Relaxed structures: amorphous Si93Zr7 oxynitride with 71% N

A learned potential made each cell by melting and quenching, and DFT then relaxed it at 0 K.

A cell of the glass, with its volume free (N42O17Si37Zr3), relaxed in r2SCAN+rVV10:
99
Lattice="10.4934 0 0 0 10.4934 0 0 0 10.4934" pbc="T T T"
N 8.382 0.135 0.253
N 0.698 1.493 0.265
O 2.687 3.192 0.327
N 5.237 4.402 0.267
Si 3.5 4.62 0.319
Si 1.08 3.167 0.435
O 6.888 6.648 0.374
N 8.83 2.654 0.627
Si 8.376 6.996 0.957
N 6.209 1.692 1.067
N 9.147 5.479 1.079
Si 9.129 9.287 1.069
Si 2.078 7.072 1.406
Si 1.307 0.515 1.459
Si 5.713 3.388 1.493
N 2.995 0.314 1.565
N 3.099 5.683 1.561
Si 4.552 1.107 1.78
Si 7.824 2.199 1.92
N 0.02 9.906 1.906
N 0.743 3.81 2.093
N 4.353 2.742 2.302
Si 10.301 5.255 2.3
N 8.603 8.127 2.303
N 7.115 3.743 2.393
N 0.815 6.577 2.508
N 2.813 8.148 2.459
Si 3.473 9.612 2.825
N 5.133 10.322 2.769
O 0.753 1.397 2.941
N 8.206 0.953 3.099
Si 9.884 0.352 3.324
Si 1.131 2.931 3.488
Si 7.606 4.917 3.601
Zr 2.8 5.778 3.637
N 9.357 5.208 3.715
N 6.745 6.424 3.731
Si 6.44 0.335 3.802
Zr 10.272 7.884 3.859
Si 4.413 3.022 3.99
O 2.81 10.26 4.174
N 2.643 3.005 4.339
N 4.7 4.646 4.337
N 5.785 1.924 4.43
N 0.046 10.017 4.63
Si 5.349 6.144 4.81
N 3.896 7.054 4.851
Si 7.322 7.704 4.897
N 6.808 9.479 4.877
N 0.24 3.074 4.964
N 7.799 3.92 5.029
O 1.401 6.642 5.074
Si 9.477 4.246 5.172
Si 1.624 10.288 5.305
N 8.949 7.496 5.468
Si 6.836 2.677 5.611
Si 1.76 2.75 5.872
Si 2.63 7.43 5.896
N 6.243 6.942 6.028
N 7.711 1.359 6.2
N 1.935 8.95 6.256
N 2.152 1.13 6.369
Si 6.74 10.346 6.386
O 9.726 5.082 6.563
N 5.214 0.551 6.856
O 5.918 3.252 6.863
O 1.965 3.893 6.944
Si 9.261 6.666 6.967
Si 3.565 0.747 7.399
N 2.86 7.189 7.613
O 7.819 9.895 7.562
Si 6.396 7.112 7.663
Si 8.27 1.022 7.794
Si 5.567 1.989 7.831
O 7.966 6.872 7.942
Si 2.161 8.833 7.933
N 0.015 6.828 8.11
O 5.759 8.558 8.088
O 3.996 2.078 8.321
Zr 1.227 5.139 8.304
N 9.664 1.478 8.486
N 3.369 9.907 8.456
N 5.509 5.996 8.574
N 6.871 1.576 8.843
Si 3.889 6.538 8.83
O 0.873 9.162 8.88
Si 4.716 9.144 9.194
N 2.991 5.26 9.359
O 7.722 4.559 9.517
Si 0.136 7.823 9.468
N 0.178 4.105 9.811
Si 6.367 5.4 9.919
O 4.061 7.819 9.892
Si 9.568 1.378 10.121
Si 6.797 0.656 10.249
O 5.564 10.059 10.236
Si 9.045 4.221 10.414
O 1.345 7.25 10.448
N 9.247 8.066 10.373

A cell of the glass, with its volume free (N42O17Si37Zr3), relaxed in r2SCAN+rVV10:
99
Lattice="10.4529 0 0 0 10.4529 0 0 0 10.4529" pbc="T T T"
N 9.031 9.53 0.128
N 7.934 4.93 0.229
Si 0.306 9.269 0.294
N 3.868 0.73 0.405
O 2.857 3.693 0.4
O 0.991 0.256 0.6
O 6.868 0.541 0.598
Si 5.478 1.533 0.634
N 10.12 5.712 0.661
N 6.062 3.152 0.867
Si 3.39 7.385 1.062
N 5.079 7.402 1.336
O 2.69 8.804 1.346
N 2.358 6.13 1.566
Si 0.665 6.687 1.608
Zr 0.133 1.694 1.744
Si 8.794 4.987 1.667
N 0.034 8.281 1.727
Si 3.419 10.217 1.737
Si 8.906 9.136 1.84
Si 2.823 4.342 1.9
N 5.029 1.658 2.454
Si 5.573 3.263 2.519
N 9.44 3.601 2.515
N 7.554 8.307 2.475
O 4.307 4.346 2.608
N 9.22 0.245 2.65
N 1.633 3.451 2.736
Si 5.784 8.205 2.658
N 4.76 9.568 2.736
O 2.304 0.424 2.857
N 8.15 5.569 3.147
O 0.423 6.022 3.145
Si 0.345 4.237 3.383
Si 5.223 0.488 3.607
Si 7.718 7.088 3.716
N 6.779 3.269 3.758
Si 8.366 0.741 4.047
O 6.777 0.359 4.123
Si 8.421 3.956 4.202
N 6.058 7.255 4.156
Si 2.465 0.157 4.463
N 9.112 2.198 4.676
Si 10.293 6.36 4.715
O 1.959 9.111 4.807
N 4.036 0.561 4.902
N 10.065 4.642 4.922
N 9.002 7.501 4.855
O 1.332 1.112 5.387
Si 6.399 3.098 5.418
O 4.225 5.504 5.422
Si 5.367 6.671 5.636
N 8.886 10.419 5.58
N 4.727 2.928 5.722
N 1.107 6.652 5.746
Si 10.005 1.312 5.83
N 7.633 4.215 5.843
Si 1.519 8.24 6.13
Si 9.099 8.765 6.056
Si 3.76 4.175 6.27
O 4.627 7.918 6.295
Si 4.691 1.249 6.368
N 2.115 3.593 6.441
N 6.624 1.721 6.521
O 0.11 8.848 6.714
Si 1.856 1.977 6.911
N 6.466 6.331 6.928
N 5.464 10.208 6.941
Si 7.189 0.009 7.002
Zr 0.649 4.938 7.075
N 7.837 8.822 7.193
Si 7.462 4.988 7.329
N 0.164 1.744 7.398
N 2.57 8.552 7.408
Si 4.244 9.047 7.356
N 3.234 1.211 7.578
O 4.169 4.406 7.801
Si 7.339 7.391 7.972
Si 6.641 2.178 8.229
N 8.572 6.139 8.23
N 8.004 1.03 8.473
N 6.964 3.798 8.505
N 1.66 6.02 8.454
N 9.948 3.986 8.685
Si 9.634 2.326 8.776
Si 2.185 7.606 8.779
O 4.241 9.514 8.944
Si 4.037 0.676 9.138
N 5.377 1.699 9.213
O 6.478 7.839 9.302
Zr 3.315 5.002 9.418
Si 9.259 5.277 9.635
O 1.035 8.377 9.635
N 3.576 7.227 9.773
N 5.294 5.409 9.964
Si 6.488 4.278 10.145
Si 5.33 7.042 10.128
Si 8.258 0.556 10.196
N 9.425 1.848 10.403

A cell of the glass, with its volume free (N42O17Si37Zr3), relaxed in r2SCAN+rVV10:
99
Lattice="10.5753 0 0 0 10.5753 0 0 0 10.5753" pbc="T T T"
Zr 10.497 1.056 0.209
Si 5.008 2.766 0.252
N 3.58 8.268 0.656
O 1.35 2.279 0.91
O 2.093 10.546 0.882
N 4.883 5.879 1.042
Si 2.081 8.918 0.976
N 9.636 9.641 1.029
N 6.629 10.546 1.009
N 6.315 3.501 1.245
Si 10.392 8.153 1.157
O 9.819 6.657 1.285
Si 8.877 5.313 1.462
Si 8.304 10.411 1.637
Si 2.466 1.395 1.741
N 8.847 1.476 1.726
N 4.172 1.888 1.658
Si 4.332 7.272 1.851
Si 5.977 5.026 2.026
Si 7.723 2.801 2.118
N 7.446 5.98 2.107
N 1.152 8.259 2.226
N 5.68 8.15 2.4
N 9.067 3.904 2.459
Si 6.164 9.746 2.542
O 7.773 9.546 2.899
Si 6.629 6.98 3.25
N 1.811 1.216 3.312
Si 5.083 1.79 3.271
N 3.348 7.049 3.258
N 6.748 2.423 3.53
Zr 10.161 2.551 3.591
N 5.496 5.673 3.578
Si 1.943 7.881 3.668
N 5.408 0.143 3.782
N 1.248 3.694 4.058
O 2.327 9.376 4.216
Si 2.354 2.372 4.442
N 4.083 2.593 4.434
O 10.296 0.23 4.492
Si 4.147 6.186 4.517
N 1.211 6.827 4.834
N 6.96 7.625 4.761
Si 1.388 10.54 4.948
Si 1.544 5.057 5.08
O 7.732 10.388 5.127
Si 7.15 2.811 5.197
N 3.279 4.916 5.22
N 8.863 3.051 5.291
O 8.942 5.741 5.318
Si 6.186 0.109 5.423
O 6.18 4.118 5.529
Si 4.546 3.775 5.624
N 9.416 8.385 5.628
Si 9.235 10.109 5.586
Si 8.282 7.151 5.705
N 1.878 1.411 5.83
Si 0.427 7.832 6.044
N 4.515 6.933 6.107
Si 9.42 4.409 6.178
Si 5.989 7.78 6.177
N 6.322 1.638 6.288
N 1.03 9.432 6.304
N 0.532 4.661 6.42
N 5.575 9.426 6.458
O 9.306 0.506 6.902
N 7.265 6.991 7.136
N 4.515 3.472 7.312
N 4.02 0.833 7.459
Si 2.39 1.406 7.479
Si 3.675 6.854 7.649
N 0.467 7.174 7.62
Si 5.284 1.988 7.704
Si 4.465 9.816 7.715
N 8.688 4.563 7.75
Si 0.931 5.554 7.85
N 2.649 5.518 7.973
Si 7.373 5.59 8.092
N 3.248 8.562 8.137
O 2.183 2.848 8.218
Zr 1.024 9.156 8.348
Si 3.318 3.976 8.444
Si 9.021 0.751 8.454
O 1.709 0.443 8.57
O 7.57 0.209 8.932
O 0.358 4.702 9.112
N 4.651 6.799 9.063
N 9.526 2.2 9.249
Si 9.479 3.933 9.205
O 10.019 10.244 9.182
N 5.207 9.64 9.293
N 6.589 5.054 9.364
N 5.611 1.797 9.5
Si 4.241 8.316 9.658
Si 6.269 0.24 9.923
N 4.096 4.003 9.972
Si 5.113 5.449 9.981
O 0.975 8.352 10.413
O 8.902 4.596 10.571

A cell of the glass, with its volume free (N42O17Si38Zr2), relaxed in r2SCAN+rVV10:
99
Lattice="10.402 0 0 0 10.402 0 0 0 10.402" pbc="T T T"
O 2.302 2.599 0.027
Si 3.117 4.017 0.206
Si 6.051 4.247 0.236
N 6.793 8.191 0.373
N 10.001 3.987 0.504
O 5.612 5.753 0.541
Si 0.836 9.808 0.508
O 7.186 0.299 0.733
Si 0.038 7.47 0.822
O 4.697 3.273 0.916
N 7.43 3.576 0.89
N 9.73 9.066 1.112
Si 8.027 9.205 1.119
N 2.727 5.232 1.166
Si 3.663 9.612 1.198
Si 5.672 7.251 1.284
N 4.197 8.08 1.741
N 2.032 10.184 1.669
N 4.767 0.349 2.117
Si 10.369 3.736 2.104
Si 4.755 2.143 2.206
Si 6.525 0.383 2.263
N 0.427 6.579 2.291
Si 1.913 5.568 2.534
Si 7.545 3.272 2.584
N 6.399 2.02 2.797
N 7.476 9.497 2.781
N 6.155 6.97 2.894
N 9.174 2.919 2.97
N 1.313 3.95 3.082
N 3.601 2.102 3.384
O 7.072 4.561 3.408
Si 1.371 10.171 3.356
N 0.213 9.125 3.741
N 0.885 1.411 3.846
Si 10.197 7.546 3.759
Zr 4.312 7.567 3.828
Si 2.11 2.63 3.949
N 2.767 6.113 3.896
Si 7 8.216 3.852
Si 4.217 0.393 4.033
N 8.497 7.192 3.993
O 2.895 9.809 4.032
Si 7.318 5.886 4.334
Si 9.838 2.156 4.427
N 5.453 9.4 4.451
O 8.626 1.163 4.871
N 0.467 6.867 5.226
N 6.283 7.114 5.212
Si 2.083 6.328 5.427
N 4.536 0.915 5.682
N 2.381 2.737 5.656
N 10.02 3.277 5.8
O 3.354 7.425 5.887
N 7.597 5.063 5.975
Si 5.52 9.979 6.061
Si 8.22 0.996 6.41
Si 1.181 3.573 6.535
O 7.081 10.25 6.507
Si 3.716 2.137 6.558
Si 9.865 6.948 6.627
N 2.053 5.121 6.677
Si 6.868 6.462 6.696
N 4.951 3.28 6.933
Si 8.833 4.194 6.857
O 7.607 2.458 6.971
O 9.955 5.402 7.117
O 9.505 0.699 7.328
N 8.201 7.326 7.341
Si 4.17 7.483 7.341
N 4.847 9.138 7.484
N 5.358 6.232 7.57
Si 6.207 2.585 7.901
N 0.126 7.918 7.858
Si 4.913 4.615 8.045
O 2.214 9.475 7.98
N 3.175 1.387 8.067
O 1.066 2.941 8.063
Si 2.35 5.505 8.322
N 2.916 7.091 8.399
Si 3.598 10.165 8.425
O 6.036 1.146 8.568
N 8.834 4.138 8.691
Si 9.028 7.905 8.748
Si 1.6 8.144 8.655
Si 9.481 0.464 8.944
Si 1.802 1.856 9.044
N 6.151 3.904 8.999
N 3.525 4.499 9.007
N 8.507 9.48 9.194
O 1.066 5.418 9.254
Zr 6.299 9.669 9.33
N 0.668 0.602 9.632
Si 9.917 5.179 9.556
O 8.681 1.671 9.686
N 4.188 9.855 9.981
Si 8.644 3.204 10.113
N 9.346 6.731 10.062
N 1.318 8.254 10.315

A cell of the glass, with its volume free (N42O17Si37Zr3), relaxed in r2SCAN+rVV10:
99
Lattice="10.5946 0 0 0 10.5946 0 0 0 10.5946" pbc="T T T"
Si 4.596 6.209 0.331
Si 1.682 5.757 0.546
O 6.292 0.918 0.63
N 0.328 6.845 0.628
N 3.032 6.745 0.827
Si 0.773 9.958 0.768
O 3.178 2.095 0.95
N 8.033 3.242 1.006
Si 8.749 8.625 1.105
N 7.101 9.069 1.145
N 9.848 9.856 1.476
Si 6.938 2.111 1.682
N 1.972 10.42 1.724
N 4.836 5.58 1.964
N 8.634 7.19 2.029
Si 6.334 10.239 2.028
Si 2.269 1.414 2.121
O 2.005 4.887 2.074
Si 10.109 6.406 2.053
N 0.738 2.257 2.226
Si 3.268 6.062 2.436
N 5.733 2.935 2.506
N 10.05 4.741 2.471
O 7.504 0.762 2.568
Si 8.539 3.974 2.599
Si 0.834 3.787 2.905
Si 5.779 4.617 3.02
N 5.099 9.874 3.005
Zr 9.829 0.86 3.142
N 7.387 5.158 3.129
O 0.423 7.01 3.217
Si 7.71 6.834 3.435
N 3.177 1.945 3.541
O 6.262 7.493 3.75
N 8.64 2.712 3.757
O 2.885 6.722 3.814
Si 4.754 2.51 3.855
Si 5.49 8.886 4.291
N 4.898 4.271 4.489
N 0.852 0.836 4.581
N 1.308 3.613 4.571
Si 10.474 7.255 4.721
N 8.731 7.412 4.705
N 9.397 10.032 4.688
Si 2.039 1.987 4.845
N 5.445 1.598 5.085
Si 2.617 7.706 5.118
N 1.077 8.498 5.111
N 6.744 9.606 5.303
Si 8.276 2.963 5.43
N 4.216 8.325 5.36
Si 8.317 8.944 5.407
Si 0.355 10.05 5.367
O 7.225 4.181 5.823
N 0.274 5.986 5.759
Si 0.41 4.281 5.854
Si 6.52 0.579 5.98
O 9.665 3.445 6.105
Si 5.629 4.513 6.071
N 2.765 1.609 6.376
N 7.948 1.562 6.455
Si 4.449 1.789 6.52
N 2.652 6.869 6.682
Si 4.291 7.4 6.854
O 8.667 8.714 6.983
O 0.375 10.204 7.044
N 5.441 6.08 7.079
N 5.031 3.303 7.155
Si 1.209 6.111 7.205
N 5.315 0.485 7.252
N 1.141 4.384 7.425
Zr 1.873 0.556 8.079
Si 8.519 1.769 8.139
O 4.321 8.499 8.059
O 0.244 6.883 8.414
Si 4.815 10.007 8.472
Zr 9.69 9.138 8.572
Si 5.763 3.114 8.682
Si 5.734 5.797 8.797
N 9.501 3.06 8.862
Si 0.684 3.53 8.868
N 7.036 2.044 9.032
N 8.716 0.304 9.069
N 6.753 4.463 9.059
N 3.537 0.286 9.222
N 1.722 2.209 9.21
N 6.233 9.693 9.337
O 4.294 5.331 9.552
Si 7.123 0.492 9.724
O 4.586 2.724 9.684
O 0.82 9.771 9.734
Si 10.301 6.097 9.805
Si 8.221 3.866 9.871
Si 3.278 1.846 9.974
N 0.934 4.812 9.983
O 8.903 5.366 10.044
N 8.607 8.127 10.007
N 5.899 6.991 10.075
Si 6.872 8.359 10.192

A cell of the glass, with its volume free (N42O17Si37Zr3), relaxed in r2SCAN+rVV10:
99
Lattice="10.5734 0 0 0 10.5734 0 0 0 10.5734" pbc="T T T"
Si 0.532 7.141 0.117
N 8.736 2.127 0.175
N 4.532 7.546 0.577
Si 4.956 1.55 0.93
O 3.577 5.159 0.861
N 10.326 8.431 0.863
Si 8.814 9.169 0.855
Si 6.201 4.357 1.088
Si 1.973 5.285 1.12
N 7.947 4.52 1.231
Si 5.973 8.357 1.166
N 7.69 7.97 1.343
N 1.796 6.999 1.375
N 6.638 0.694 1.472
Zr 0.768 10.16 1.467
N 3.524 0.933 1.591
N 5.368 3.026 1.624
Si 8.28 1.306 1.71
Si 4.28 6.343 1.803
N 9.346 10.523 1.904
N 5.782 5.643 2.306
O 1.89 4.306 2.394
Si 8.509 3.969 2.727
O 2.532 9.374 2.68
O 10.011 4.526 2.824
Si 2.213 7.751 2.86
N 5.759 8.411 2.854
N 8.151 2.365 2.984
Si 3.395 0.269 3.116
Zr 7.555 7.248 3.299
N 3.53 6.806 3.379
Zr 6.028 2.011 3.492
Si 0.815 4.185 3.566
N 4.905 0.267 3.902
O 1.004 7.801 3.907
N 7.684 4.901 3.958
Si 5.955 5 3.981
O 0.745 2.663 4.052
Si 5.553 9.343 4.213
O 2.324 0.749 4.305
O 5.108 3.709 4.29
N 9.284 6.784 4.724
O 7.203 9.206 4.784
N 1.008 5.176 4.943
N 5.842 6.372 5.041
Si 4.199 6.982 5.003
Si 0.388 6.835 5.056
Si 1.297 1.648 5.186
O 6.805 1.919 5.258
Si 8.709 5.299 5.34
N 4.469 8.637 5.458
O 10.561 0.793 5.645
N 9.529 3.924 6.135
O 3.462 6.074 6.176
Si 0.681 4.143 6.308
Si 7.767 9.273 6.397
N 1.698 2.711 6.524
N 0.941 7.411 6.566
O 7.764 0.289 6.844
Si 6.62 1.473 6.755
N 7.873 5.57 6.804
Si 6.489 6.511 6.783
N 9.376 9.156 6.822
Si 5.086 9.18 7.006
Si 10.085 0.188 7.066
N 5.289 0.398 7.12
N 6.596 8.235 7.123
Si 8.371 4.022 7.456
N 6.896 2.989 7.626
Si 0.121 8.479 7.617
Si 3.852 5.555 7.721
N 1.001 4.979 7.767
N 0.874 9.987 7.838
N 5.52 5.652 7.865
Si 1.435 6.586 7.98
Si 2.496 2.694 8.141
O 9.611 1.31 8.179
N 3.878 3.817 8.158
Si 5.671 3.983 8.448
N 4.246 9.188 8.49
Si 4.447 0.385 8.619
N 2.904 1.097 8.674
N 2.997 6.711 8.72
N 9.192 4.136 8.994
N 0.357 7.457 8.999
Si 0.331 4.332 9.223
Si 1.715 10.518 9.2
O 1.332 3.037 9.295
Si 3.617 8.098 9.682
Si 9.504 0.927 9.779
N 5.421 1.12 9.83
N 6.453 4.13 9.955
N 8.351 10.182 10.011
O 2.377 9.228 10.124
N 0.534 0.546 10.294
Si 8.158 3.699 10.313
Si 6.734 0.118 10.423
O 5.991 9.275 10.42
N 0.67 5.337 10.571
